Tetragonal CaLaMn4As4 from first principles

This crystal was built from CaLaCo4As4 (P4/mmm; itself a constructed crystal) by replacing Co by Mn.

The DFT code relaxed the cell in r2SCAN, with the DFT code's soft PAW datasets, plane waves to 500 eV, Gaussian smearing of 0.1 eV. A copy was also relaxed with the hybrid HSE06 and PBEsol.

Computing times, on virtual CPUs of a shared AMD EPYC server
Method | k-points | One run
r2SCAN | 9×9×3 | 2.2 min on 1 CPU
PBEsol | 9×9×3 | 74 s on 1 CPU
HSE06 | 9×9×3 | 77 s on 16 CPUs
PBEsol+DMFT (w2dynamics) | 8×8×4 | not given
One run is the wall time to compute the 10-atom cell from scratch, at fixed geometry with those k-points, plus any analysis of its bands, orbitals and charges, which differs between methods. DMFT's k-points and times are for primitive cells, which can have fewer atoms, and one run covers its bands and all the iterations of its loop.

r2SCAN: This metal's shear constants change too much with the k-mesh or smearing to give. r2SCAN tends to overstate a metal's moments. The formation energy's elemental references include antiferromagnetic fcc Mn. HSE06 tends to make a metal's bands too wide and its moments too large, so a GGA is often nearer to measurement. Bulk CaLaMn4As4 was computed with parallel spins. At its relaxed geometry under PBEsol, the lower of two antiparallel starts ends within 15 meV per magnetic atom, so the true order is left open. That test may not hold for r2SCAN, which finds much larger moments.

The crystal is tetragonal (P4/mmm). Its primitive cell in extended XYZ format, in Å:
10
Lattice="4.0449 0 0 0 4.0449 0 0 0 12.2912" pbc="T T T"
Ca 0 0 0
Mn 0 2.022 3.046
Mn 0 2.022 9.245
Mn 2.022 0 3.046
Mn 2.022 0 9.245
As 0 0 4.592
As 0 0 7.7
As 2.022 2.022 1.523
As 2.022 2.022 10.768
La 2.022 2.022 6.146

At 0 K, PBEsol finds no imaginary vibration at the zone centre, though HSE06 finds it unstable against strain.

Formation energy (eV/atom): r2SCAN gives −0.779, HSE06 gives −0.778, PBEsol gives −0.635
Spin moment per atom (μB): r2SCAN gives 1.57, HSE06 gives 1.83, PBEsol gives 0.74
Volume per atom (Å³): r2SCAN gives 20.11, HSE06 gives 21.57, PBEsol gives 17.26
Bulk modulus (GPa): r2SCAN gives 45, PBEsol gives 97

It has no band gap in r2SCAN. It has none in HSE06 either. Dynamical mean-field theory (PBEsol+DMFT in w2dynamics; U = 6 eV and J = 0.76 eV on Mn d; a static U of 2 eV on As p; no 4f states) describes the paramagnet at 600 K. Such results depend on U and J, and some true Mott insulators stay metals. The paramagnet is a bad metal, in which d electrons of Mn scatter too strongly to form quasiparticles, so it has no mass enhancement. It has unscreened d moments of up to 3.5 μB.